Relaxed structures from a DFT study of gaseous CdBr; name: cadmium monobromide

They can include metastable forms and fragments. An ion may have rearranged or come apart. Learned potentials proposed many of the starting structures.

The neutral form of CdBr (1 Br and 1 Cd atoms, doublet), relaxed in ωB97X-D3(BJ):
2
pbc="F F F"
Cd 1.222 0.108 0.188
Br -1.222 -0.108 -0.188

The cation of CdBr (1 Br and 1 Cd atoms, charge +1, singlet), relaxed in ωB97X-D3(BJ):
2
pbc="F F F"
Cd 1.163 0.085 0.183
Br -1.163 -0.085 -0.183

The anion of CdBr (1 Br and 1 Cd atoms, charge -1, singlet), relaxed in ωB97X-D3(BJ):
2
pbc="F F F"
Cd 1.402 0.146 0.192
Br -1.402 -0.146 -0.192
